Relaxed structures: amorphous SiO2/HfO2 with an oxide layer of 75% Gd and 25% P

Each slab has the added oxide between SiO2 below and HfO2 above. Learned potentials melted, quenched and relaxed it. DFT then relaxed only its middle, for up to 12 steps.

A slab (Gd6Hf24O110P2Si24), relaxed in r2SCAN:
166
Lattice="10.5 0 0 0 10.5 0 0 0 29" pbc="T T F"
O 5.545 3.432 5.039
O 0.218 3.483 5.035
O 7.656 1.917 5.108
O 2.867 2.865 5.073
O 0.972 0.906 5.171
O 0.403 8.743 5.228
O 8.999 10.304 5.228
O 10.279 6.094 5.345
O 8.203 4.44 5.444
Si 1.363 2.436 5.562
Si 7.058 3.302 5.656
Si 0.024 10.211 5.749
Si 9.795 4.607 5.795
O 2.228 7.192 5.758
Si 4.264 2.882 5.919
Si 7.805 0.562 5.973
Si 0.621 7.326 5.968
O 6.435 10.212 5.969
O 4.045 9.175 6.218
O 4.459 1.349 6.448
Si 3.308 7.849 6.766
Si 5.028 10.358 6.751
O 4.31 6.599 7.056
O 1.403 2.57 7.183
O 6.815 3.069 7.227
O 4.238 3.925 7.176
O 10.083 4.404 7.407
O 0.079 10.281 7.387
O 8.265 0.832 7.518
O 2.075 5.135 7.588
O 0.199 7.421 7.553
Si 3.682 5.298 7.81
Si 1.043 3.939 7.983
O 2.537 8.238 8.155
O 5.268 10.115 8.33
Si 9.358 0.05 8.439
Si 6.977 3.463 8.829
Si 1.113 7.817 8.809
O 6.81 5.09 8.903
O 6.445 7.767 8.923
O 8.225 9.487 8.995
Si 6.55 9.383 9.221
O 3.893 5.296 9.434
O 0.925 3.553 9.493
O 9.858 0.992 9.638
Si 7.149 6.491 9.637
O 5.899 2.65 9.694
O 8.41 3.133 9.668
O 0.902 6.48 9.72
O 8.771 6.554 9.787
O 0.509 9.011 9.788
Si 9.216 2.097 10.612
Si 10.088 6.365 10.677
O 6.228 9.989 10.674
Si 3.44 5.44 11.001
Si 0.861 3.856 11.057
O 6.619 6.6 11.149
O 2.926 6.913 11.32
Gd 5.734 1.455 11.399
O 2.381 4.223 11.426
O 10.248 4.962 11.443
Si 0.162 9.014 11.399
O 0.059 2.502 11.546
O 8.142 1.551 11.789
O 10.228 7.506 11.827
O 9.438 9.952 11.787
O 4.718 5.151 12.026
O 1.394 9.486 12.321
Si 5.775 6.299 12.467
O 3.674 1.82 12.813
Si 8.717 0.38 12.89
O 5.005 7.687 13.04
Gd 2.705 7.81 13.244
O 5.916 2.6 13.435
Gd 1.636 0.908 13.537
O 7.507 10.001 13.521
O 6.844 6.301 13.684
O 2.258 5.635 13.783
O 3.376 9.91 13.839
O 9.806 1.057 13.887
P 4.536 2.389 13.975
O 1.349 3.227 14.114
Hf 6.605 8.338 14.169
O 3.833 3.756 14.382
P 2.342 4.338 14.511
O 4.498 1.492 15.223
O 9.104 4.991 15.371
Gd 9.636 2.888 15.498
O 7.881 7.579 15.56
O 5.591 9.01 15.746
Hf 3.791 10.057 15.67
O 2.552 8.389 15.81
O 1.915 0.802 15.886
O 7.829 1.694 15.855
Si 7.995 5.974 15.941
O 2.182 4.607 15.982
O 6.639 5.175 16.409
O 0.677 2.963 17.445
O 8.323 6.339 17.645
O 0.881 6.429 17.576
Gd 7.2 8.545 17.564
Hf 7.481 1.345 17.666
Hf 2.123 7.988 17.659
O 8.68 10.172 17.66
Hf 2.024 1.432 17.752
O 8.671 3.125 17.767
O 3.391 6.381 17.798
O 3.173 10.019 17.804
O 3.255 3.021 17.856
Hf 1.951 4.748 17.935
O 5.985 0.034 18.213
Hf 7.231 4.531 18.203
O 6.137 2.752 18.361
O 0.549 8.738 18.717
O 5.599 8.101 19.012
O 0.594 1.131 19.187
Gd 9.887 6.589 19.209
Hf 9.964 2.968 19.309
Hf 4.487 9.885 19.325
Hf 4.496 3.151 19.384
O 0.592 4.599 19.437
O 5.695 4.979 19.384
Hf 4.472 6.545 19.421
Hf 9.715 10.033 19.364
O 3.571 1.275 19.758
O 8.511 1.33 19.766
O 8.489 4.677 19.828
O 3.205 4.755 19.814
O 3.167 8.232 19.782
O 8.501 8.4 19.79
O 4.422 3.026 21.458
O 9.673 3.027 21.46
O 4.424 6.528 21.46
O 9.675 6.528 21.461
O 4.424 10.026 21.46
O 9.674 10.027 21.459
O 1.895 3.025 21.654
O 7.146 3.024 21.654
O 1.895 6.523 21.655
O 7.146 6.524 21.655
O 1.896 10.022 21.655
O 7.145 10.024 21.655
Hf 3.009 1.274 21.942
Hf 8.259 1.274 21.942
Hf 3.009 4.773 21.943
Hf 8.261 4.773 21.943
Hf 3.01 8.274 21.945
Hf 8.26 8.275 21.944
Hf 0.423 3.022 23.043
Hf 5.673 3.022 23.044
Hf 0.423 6.522 23.046
Hf 5.674 6.522 23.045
Hf 0.424 10.021 23.045
Hf 5.673 10.022 23.044
O 4.377 1.278 23.416
O 9.628 1.276 23.417
O 4.378 4.776 23.415
O 9.627 4.776 23.418
O 4.377 8.276 23.419
O 9.627 8.278 23.419
O 1.569 1.272 23.466
O 6.819 1.272 23.466
O 1.569 4.772 23.469
O 6.819 4.772 23.468
O 1.568 8.27 23.468
O 6.818 8.272 23.467

A slab (Gd6Hf24O110P2Si24), relaxed in r2SCAN:
166
Lattice="10.5 0 0 0 10.5 0 0 0 29" pbc="T T F"
O 1.528 5.65 5.079
O 10.086 7.745 5.178
O 4.692 8.739 5.219
O 2.846 0.21 5.327
O 2.357 2.89 5.28
O 7.409 8.107 5.266
O 0.362 1.265 5.354
O 3.949 4.829 5.703
O 2.122 8.178 5.698
O 8.904 10.155 5.747
Si 1.901 1.433 5.842
Si 2.369 4.428 5.833
Si 0.961 7.053 5.76
Si 8.849 8.543 5.899
Si 3.306 9.261 5.926
O 8.444 2.309 5.979
O 6.804 4.389 5.992
Si 5.981 8.136 6.03
Si 9.491 1.085 6.199
Si 5.364 5.053 6.473
O 5.612 6.641 6.513
Si 8.04 3.655 6.803
O 9.398 4.539 7.054
O 1.598 4.3 7.289
O 0.579 6.617 7.277
O 6.166 9.104 7.337
O 1.927 1.31 7.474
O 8.875 8.168 7.473
O 3.611 9.394 7.525
O 9.86 1.13 7.786
Si 0.256 5.11 7.792
O 5.057 4.369 7.904
O 7.438 3.297 8.28
Si 4.966 9.235 8.416
Si 0.757 1.27 8.591
Si 6.246 4.151 8.976
O 4.914 7.764 9.134
Si 8.855 8.277 9.102
O 1.146 10.349 9.315
O 0.296 4.748 9.371
O 6.72 5.63 9.364
O 9.961 7.195 9.599
O 4.812 10.334 9.641
O 0.773 2.361 9.725
O 7.39 8.017 9.678
Si 6.137 7.037 9.939
O 9.157 9.699 9.886
O 5.604 3.392 10.227
O 2.861 3.765 10.204
Si 1.195 3.823 10.44
Si 1.248 9.867 10.809
Si 4.182 3.299 10.977
Si 0.319 7.001 10.971
O 1.333 8.291 11.043
Si 4.244 0.123 11.151
O 1.306 5.791 11.342
Si 8.946 10.306 11.394
O 4.282 1.733 11.456
O 5.727 6.902 11.458
O 2.664 10.305 11.518
O 8.521 1.355 11.572
O 0.109 10.427 11.883
O 0.933 3.417 11.997
O 9.662 7.301 12.084
O 4.247 4.333 12.274
O 7.908 9.492 12.331
O 5.111 9.911 12.302
Gd 6.668 1.038 12.878
Gd 6.328 7.964 13.147
Gd 10.138 2.14 13.319
Gd 2.215 5.297 13.442
O 5.851 2.923 13.557
P 5.124 4.228 13.659
Si 9.665 7.483 13.696
O 8.955 4.104 13.821
O 6.077 5.393 13.796
Gd 1.923 9.495 13.836
O 2.844 7.443 14.033
O 0.07 6.11 14.09
O 0.027 8.699 14.228
O 8.293 1.2 14.293
O 8.198 7.242 14.293
O 3.965 4.326 14.633
O 0.769 3.911 14.662
P 10.004 4.757 14.681
O 1.122 1.074 14.751
O 5.771 0.477 15.155
O 5.585 7.484 15.279
O 3.487 9.525 15.543
Gd 7.189 5.925 15.846
Hf 3.761 7.478 15.885
Si 4.399 0.323 16.003
O 3.345 1.543 15.967
O 9.447 5.158 16.038
Hf 7.564 1.524 16.058
Si 1.706 1.498 16.23
O 2.634 5.898 16.294
O 6.472 3.152 16.434
O 9.195 2.461 16.549
O 1.452 2.91 17.023
O 1.287 0.319 17.294
O 7.412 7.47 17.474
O 4.862 0.126 17.575
O 7.638 0.119 17.581
Hf 2.713 4.456 17.619
O 4.768 5.338 17.661
Hf 9.715 3.855 17.857
O 4.493 7.984 17.864
O 7.849 4.852 17.959
O 0.842 5.1 18.022
Hf 6.267 8.991 18.134
Hf 5.997 3.806 18.229
O 4.042 2.917 18.502
O 1.716 8.165 18.807
Hf 1.108 9.982 19.032
O 9.311 2.521 19.212
O 9.606 7.622 19.177
Hf 4.571 1.165 19.343
O 6.404 2.223 19.335
Hf 4.644 6.543 19.329
Hf 8.009 6.496 19.29
Hf 8.145 1.023 19.384
Hf 0.737 6.536 19.397
O 2.833 5.486 19.573
O 6.314 7.72 19.705
O 2.846 0.094 19.797
O 6.132 5.169 19.838
O 9.632 5.171 19.844
O 6.189 10.299 19.8
O 9.749 10.323 19.805
O 0.984 1.125 21.454
O 4.485 1.124 21.456
O 7.988 1.126 21.455
O 0.988 6.373 21.453
O 4.486 6.374 21.451
O 7.986 6.376 21.453
O 0.99 3.848 21.65
O 7.988 3.849 21.649
O 7.988 9.099 21.65
O 4.488 3.847 21.65
O 0.992 9.098 21.651
O 4.489 9.097 21.651
Hf 2.739 4.962 21.938
Hf 6.238 4.962 21.937
Hf 9.739 4.962 21.936
Hf 2.741 10.212 21.941
Hf 6.238 10.213 21.94
Hf 9.74 10.212 21.938
Hf 0.989 2.376 23.038
Hf 4.489 2.377 23.04
Hf 7.989 2.377 23.038
Hf 0.99 7.626 23.038
Hf 4.488 7.624 23.038
Hf 7.987 7.626 23.037
O 2.736 1.084 23.41
O 6.238 1.084 23.41
O 9.739 1.08 23.41
O 2.74 6.333 23.407
O 6.237 6.333 23.408
O 9.737 6.33 23.408
O 2.739 3.525 23.467
O 6.239 3.524 23.465
O 9.739 3.522 23.461
O 2.739 8.774 23.469
O 6.238 8.774 23.466
O 9.739 8.77 23.461

A slab (Gd6Hf24O110P2Si24), relaxed in r2SCAN:
166
Lattice="10.5 0 0 0 10.5 0 0 0 30" pbc="T T F"
O 2.196 9.582 5.487
O 3.457 1.497 5.627
O 4.907 9.695 5.646
O 2.229 6.995 5.772
O 3.56 4.339 5.87
O 10.252 8.343 6.003
Si 3.481 10.419 6.058
Si 1.383 8.343 6.206
O 7.583 8.795 6.257
Si 2.72 5.62 6.536
Si 3.714 2.834 6.556
Si 6.082 9.27 6.722
O 9.355 0.16 6.843
O 10.402 2.577 6.767
O 1.267 4.969 6.857
Si 9.071 9.065 6.913
O 5.261 2.635 7.077
O 6.335 0.138 7.538
Si 0.986 3.529 7.531
Si 9.438 1.567 7.623
O 5.471 8.047 7.586
O 2.467 2.821 7.653
O 3.37 10.364 7.698
O 7.912 2.169 7.776
O 3.667 6.087 7.783
O 1.453 8.596 7.812
Si 6.341 1.71 7.893
O 9.073 8.654 8.502
Si 4.519 7.212 8.595
Si 2.511 9.425 8.716
O 0.241 3.894 8.904
O 10.253 1.353 9.017
O 9.43 6.233 9.243
O 3.45 8.221 9.306
O 5.857 1.852 9.392
Si 9.063 7.684 9.836
O 1.755 10.339 9.834
O 5.384 6.816 9.9
Si 10.315 5 9.989
Si 0.789 1.111 10.224
O 3.88 3.558 10.172
O 7.615 7.974 10.44
O 1.464 5.139 10.457
O 1.65 2.421 10.601
Si 5.064 2.492 10.621
Si 2.419 3.837 10.809
Si 6.166 7.655 11.109
O 9.359 4.524 11.171
O 10.035 7.662 11.225
O 4.411 1.144 11.322
O 6.107 3.255 11.519
O 10.461 0.84 11.617
O 5.609 9.156 11.571
Gd 7.437 4.741 12.25
O 6.33 6.587 12.279
Si 4.947 10.461 12.292
O 2.696 4.087 12.429
Si 0.227 7.287 12.656
O 1.422 8.382 12.755
O 0.685 5.751 12.959
Si 0.201 1.367 13.132
O 3.67 9.875 13.118
O 0.473 2.975 13.266
O 5.901 0.777 13.385
Si 1.379 4.339 13.377
Si 2.177 9.525 13.585
O 1.414 0.449 13.729
O 6.192 3.743 14.035
O 9.759 7.534 13.985
O 9.409 1.076 14.074
Si 5.887 2.136 14.335
O 8.268 5.485 14.306
O 3.668 6.897 14.367
Gd 4.265 4.767 14.729
O 1.995 4.394 14.866
P 8.721 6.822 14.93
O 4.465 2.251 15.084
O 7.612 7.817 15.117
O 2.329 8.972 15.137
O 7.23 1.95 15.282
Si 8.807 1.581 15.492
P 3.344 7.751 15.582
O 9.463 2.988 15.997
O 4.536 8.595 16.037
Gd 3.69 0.334 16.263
Gd 7.498 4.329 16.294
O 9.284 6.33 16.294
O 5.532 5.343 16.409
O 2.579 6.919 16.592
O 8.843 0.535 16.713
Gd 1.032 3.516 16.697
Gd 7.051 9.251 16.713
O 1.991 1.581 16.924
O 5.721 0.504 17.112
O 3.524 4.837 18.242
O 0.445 5.102 18.221
O 6.132 8.039 18.242
O 8.455 8.331 18.185
O 7.475 5.457 18.276
Hf 5.362 6.171 18.284
O 3.279 10.085 18.3
O 7.378 2.726 18.367
Hf 9.288 6.588 18.518
O 0.538 7.652 18.545
O 0.312 2.554 18.607
Hf 9.091 1.374 18.67
O 3.92 2.12 18.804
Hf 2.127 6.352 18.753
O 3.814 7.365 18.785
Hf 2.001 1.065 18.969
Hf 5.78 1.226 18.967
O 0.057 0.068 19.055
O 7.66 0.152 19.27
O 5.541 4.939 19.895
Hf 7.173 8.752 19.923
Hf 3.802 3.752 20.004
Hf 7.381 4.001 20.035
Hf 3.818 8.962 20.008
Hf 0.331 3.927 20.108
O 9.154 5.106 20.122
Hf 0.473 8.922 20.11
O 5.437 10.153 20.104
O 2.067 4.979 20.291
O 2.117 10.142 20.448
O 2.042 2.47 20.514
O 9.028 2.502 20.466
O 5.745 2.563 20.546
O 2.061 7.632 20.517
O 9.088 7.84 20.486
O 5.606 7.66 20.611
O 0.335 3.647 22.174
O 3.834 3.645 22.176
O 7.337 3.647 22.175
O 0.335 8.895 22.157
O 3.832 8.894 22.156
O 7.334 8.895 22.158
O 0.337 1.124 22.366
O 3.839 1.121 22.365
O 7.338 1.123 22.367
O 0.336 6.368 22.358
O 3.837 6.369 22.359
O 7.336 6.368 22.358
Hf 2.086 7.486 22.641
Hf 5.587 7.485 22.641
Hf 9.087 7.484 22.641
Hf 2.088 2.238 22.661
Hf 5.588 2.237 22.662
Hf 9.087 2.239 22.661
Hf 0.337 10.149 23.744
Hf 3.837 10.147 23.744
Hf 7.338 10.149 23.745
Hf 0.336 4.905 23.754
Hf 3.836 4.906 23.755
Hf 7.336 4.905 23.756
O 2.084 3.613 24.13
O 5.586 3.614 24.13
O 9.085 3.613 24.13
O 2.088 8.86 24.109
O 5.585 8.86 24.108
O 9.089 8.858 24.109
O 2.088 0.799 24.181
O 5.589 0.798 24.183
O 9.088 0.797 24.183
O 2.085 6.055 24.174
O 5.586 6.056 24.176
O 9.086 6.054 24.176

A slab (Gd6Hf24O110P2Si24), relaxed in r2SCAN:
166
Lattice="10.5 0 0 0 10.5 0 0 0 30" pbc="T T F"
O 2.8 1.732 5.382
O 3.78 4.45 5.475
O 2.109 9.531 5.614
O 5.702 6.305 5.73
O 2.849 6.98 5.807
Si 4.111 5.93 6.126
Si 3.501 2.99 6.164
O 8.087 7.658 6.2
Si 2.239 0.499 6.313
O 0.204 7.961 6.512
Si 1.842 8.138 6.456
O 8.111 5.045 6.603
Si 7.133 6.383 6.602
O 0.777 1.049 6.739
O 4.866 2.257 6.654
O 9.102 10.183 6.718
O 8.94 2.442 7.027
Si 9.228 8.556 6.97
Si 9.775 1.052 7.327
O 2.535 3.349 7.429
O 3.264 0.193 7.594
Si 8.142 3.76 7.628
O 4.159 5.885 7.75
O 6.579 3.515 7.906
O 2.259 8.384 8.025
Si 5.511 2.351 8.129
O 6.653 6.576 8.145
O 4.837 8.443 8.158
Si 3.508 9.333 8.488
Si 5.133 6.892 8.593
O 8.918 8.432 8.56
O 6.283 1.079 8.774
O 9.939 0.973 8.947
Si 2.794 3.078 8.998
O 8.663 4.085 9.139
O 4.367 2.756 9.197
O 1.834 1.912 9.514
O 2.523 4.448 9.79
Si 8.37 8.626 10.079
O 3.514 9.573 10.087
Si 0.402 1.48 10.178
O 4.984 6.6 10.154
Si 6.706 0.866 10.34
O 7.622 10.034 10.287
O 0.109 5.295 10.378
Si 9.461 4.151 10.517
O 7.386 7.47 10.656
O 10.195 2.764 10.844
Si 1.667 5.296 10.855
O 7.19 2.185 11.048
O 2.167 6.771 11.087
O 9.668 8.515 11.076
O 0.688 0.348 11.226
Gd 1.528 8.828 11.15
O 5.34 0.532 11.305
Si 5.954 7.124 11.346
Si 4.358 9.773 11.563
O 8.592 4.598 11.83
O 5.266 8.487 11.888
O 1.764 4.359 12.224
O 6.071 5.976 12.462
O 3.117 9.909 12.552
Si 9.672 8.294 12.746
O 9.883 6.708 12.874
Gd 6.114 2.353 13.005
Si 9.195 5.298 13.171
O 0.592 8.913 13.168
O 8.325 8.909 13.349
P 1.298 3.866 13.607
O 7.473 0.955 13.695
O 1.369 2.373 13.683
O 10.305 4.286 13.8
Si 6.419 5.675 14.047
Gd 1.562 0.206 14.145
O 8.05 5.604 14.233
O 4.296 1.911 14.298
O 6.06 4.137 14.426
Si 8.038 10.16 14.421
O 2.118 4.621 14.63
O 5.866 6.915 14.875
O 9.559 10.388 15.012
O 7.054 9.624 15.558
O 3.291 0.151 15.709
P 3.899 1.561 15.73
O 0.999 9.095 16.116
O 2.847 2.554 16.324
Hf 6.207 8.074 16.423
Si 10.283 10.137 16.467
O 0.654 1.013 16.567
Hf 2.703 4.633 16.587
O 5.086 1.714 16.714
O 8.091 2.074 16.795
Gd 6.497 3.563 16.807
O 4.609 5.036 16.78
O 2.015 6.482 17.064
O 4.407 7.818 17.247
O 7.363 6.89 17.323
Hf 2.406 8.43 17.416
O 0.942 4.139 17.662
O 9.308 9.838 17.7
Hf 0.856 2.237 18.105
Hf 8.039 0.99 18.374
O 6.46 10.069 18.538
O 3.072 9.911 18.591
O 3.109 4.742 18.71
O 6.383 4.863 18.687
Hf 4.671 6.148 18.653
O 9.774 5.99 18.769
Gd 4.623 0.998 18.98
O 6.667 2.322 19.002
Hf 1.176 5.973 18.98
O 1.05 8.177 18.97
O 9.869 1.507 19.133
Hf 7.936 6.329 19.247
O 2.408 2.141 19.286
O 3.138 7.197 19.541
O 5.95 7.339 19.643
Gd 9.962 9.522 20.068
O 8.34 8.002 20.21
Hf 6.611 9.091 20.343
Hf 3.036 3.694 20.44
Hf 6.316 3.744 20.421
Hf 2.859 9.008 20.389
O 4.665 2.498 20.585
O 8.031 0.041 20.699
O 1.427 5.031 20.738
O 4.702 5.033 20.735
O 4.671 9.98 20.748
O 7.895 5.012 20.796
O 1.361 10.193 20.878
O 2.953 3.811 22.472
O 6.453 3.81 22.474
O 9.952 3.812 22.475
O 2.953 9.06 22.472
O 6.452 9.061 22.473
O 9.952 9.062 22.471
O 2.953 1.087 22.668
O 6.454 1.088 22.67
O 9.953 1.089 22.669
O 2.953 6.338 22.67
O 6.454 6.337 22.669
O 9.954 6.34 22.666
Hf 1.202 5.226 22.957
Hf 4.703 5.226 22.957
Hf 8.204 5.225 22.957
Hf 1.202 10.476 22.954
Hf 4.703 10.475 22.957
Hf 8.202 10.476 22.956
Hf 2.953 2.561 24.055
Hf 6.453 2.563 24.058
Hf 9.953 2.561 24.058
Hf 2.953 7.811 24.057
Hf 6.455 7.81 24.056
Hf 9.954 7.81 24.055
O 1.206 3.856 24.429
O 4.699 3.856 24.43
O 8.2 3.857 24.431
O 1.201 9.106 24.428
O 4.702 9.105 24.43
O 8.202 9.106 24.43
O 1.202 1.415 24.48
O 4.703 1.415 24.481
O 8.204 1.417 24.482
O 1.202 6.665 24.482
O 4.704 6.665 24.482
O 8.206 6.665 24.482

A slab (Gd6Hf24O110P2Si24), relaxed in r2SCAN:
166
Lattice="10.5 0 0 0 10.5 0 0 0 30" pbc="T T F"
O 2.996 5.014 5.236
O 5.366 3.873 5.637
O 5.246 6.572 5.576
Si 4.455 5.193 5.939
O 0.257 4.085 6.2
O 7.318 8.254 6.171
Si 1.819 4.564 6.303
O 7.016 1.911 6.375
O 10.146 8.079 6.525
Si 5.887 7.631 6.661
O 3.101 0.407 6.757
O 2.465 3.141 6.824
Si 5.922 2.995 6.897
O 4.772 8.794 6.914
O 1.563 6.036 6.967
Si 8.675 8.676 7.009
O 8.685 10.321 7.057
O 2.119 8.527 7.343
Si 8.118 1.306 7.409
Si 0.922 7.451 7.406
Si 3.167 1.871 7.505
O 9.255 2.443 7.52
Si 3.418 9.474 7.49
O 4.248 5.209 7.596
O 4.739 2.2 7.653
Si 10.026 3.853 7.653
O 6.521 4.073 7.987
O 6.17 6.789 8.034
O 9.201 5.213 8.054
O 8.483 7.932 8.434
Si 5.619 5.339 8.507
O 7.323 1.287 8.824
O 0.644 3.569 8.807
O 0.328 7.123 8.899
O 2.486 1.594 8.96
Si 9.276 6.598 8.953
O 3.622 9.763 9.092
Si 1.241 2.323 9.681
O 0.014 1.285 10.055
O 5.413 5.208 10.076
Si 6.752 1.279 10.307
O 8.7 6.248 10.411
O 5.819 10.495 10.423
Si 4.282 9.936 10.58
O 6.039 2.663 10.687
O 1.773 2.932 11.09
O 4.506 8.418 11.208
O 8.028 1.093 11.321
Si 5.748 4.135 11.279
Si 9.645 1.202 11.432
O 3.543 0.404 11.601
Si 7.92 6.128 11.827
O 7.131 4.72 11.945
O 0.647 5.134 11.954
O 6.857 7.341 11.986
O 9.986 2.585 12.247
O 9.887 10.302 12.225
Si 0.821 3.536 12.263
O 4.502 4.103 12.255
O 0.643 7.868 12.453
Si 5.424 7.983 12.461
O 9.048 6.248 13.001
Si 0.182 6.388 12.959
Si 0.349 9.315 13.235
O 5.859 9.247 13.391
Gd 3.049 1.265 13.524
O 4.64 7 13.526
Gd 3.331 5.162 13.646
O 1.59 10.215 13.594
O 1.621 3.358 13.658
Gd 7.935 9.987 13.794
O 0.981 5.993 14.307
O 9.76 8.989 14.364
O 7.799 1.522 14.614
O 4.053 3.249 14.823
O 3.724 0.317 15.367
Gd 5.191 8.354 15.459
O 7.292 8.927 15.729
O 9.503 2.968 15.809
Gd 0.654 4.365 15.818
P 8.404 1.941 15.947
O 3.15 5.147 16.002
P 3.548 3.595 16.224
O 3.023 8.569 16.41
O 8.959 0.616 16.578
O 2.211 2.956 16.568
Si 3.478 10.152 16.805
O 7.309 2.536 16.861
O 5.005 6.8 17.071
O 4.588 3.361 17.294
O 5.063 9.906 17.292
O 0.987 5.899 17.392
Hf 2.839 6.847 17.421
Hf 7.96 9.567 17.426
O 2.557 0.2 17.995
Hf 6.115 2.65 18.451
O 7.208 0.57 18.632
O 9.323 8.715 18.627
O 6.814 8.313 18.733
O 3.556 5.548 18.8
O 1.569 7.862 18.868
O 9.743 1.702 19.014
O 6.306 4.637 19
O 9.172 4.954 18.978
Hf 5.493 6.515 19.03
Gd 0.634 10.167 18.989
O 4.196 8.192 19.149
O 4.806 1.297 19.25
Hf 0.313 6.12 19.318
Hf 5.511 9.858 19.333
O 1.083 4.176 19.622
Si 0.208 2.776 19.822
O 1.45 1.792 20.073
O 7.168 2.75 20.265
Hf 7.914 4.727 20.411
Hf 3.226 1.124 20.539
Hf 8.268 1.058 20.475
O 7.029 6.562 20.509
Hf 8.238 8.254 20.454
Hf 3.003 4.795 20.562
Hf 2.799 8.103 20.579
O 1.937 9.875 20.668
O 1.709 6.336 20.842
O 7.038 9.91 20.794
O 9.572 6.693 20.897
O 9.598 10.011 20.927
O 3.935 3.033 20.975
O 9.639 3.049 21.033
O 4.341 6.362 20.994
O 4.362 9.938 21.023
O 3.126 1.242 22.63
O 8.377 1.242 22.619
O 3.127 4.721 22.628
O 8.378 4.72 22.621
O 3.139 8.231 22.625
O 8.39 8.231 22.616
O 0.407 1.233 22.826
O 5.655 1.233 22.825
O 0.407 4.726 22.826
O 5.656 4.726 22.825
O 0.417 8.229 22.816
O 5.666 8.23 22.813
Hf 4.539 2.98 23.116
Hf 9.79 2.979 23.109
Hf 4.551 6.479 23.107
Hf 9.803 6.477 23.103
Hf 4.55 9.98 23.109
Hf 9.803 9.98 23.101
Hf 1.88 1.23 24.217
Hf 7.134 1.232 24.208
Hf 1.882 4.726 24.216
Hf 7.134 4.726 24.209
Hf 1.888 8.228 24.21
Hf 7.14 8.229 24.201
O 0.733 2.979 24.639
O 3.176 2.982 24.598
O 5.985 2.981 24.638
O 8.427 2.981 24.588
O 0.744 6.482 24.634
O 3.185 6.478 24.58
O 5.995 6.484 24.629
O 8.435 6.478 24.571
O 0.743 9.976 24.632
O 3.184 9.982 24.581
O 5.996 9.977 24.631
O 8.435 9.982 24.57
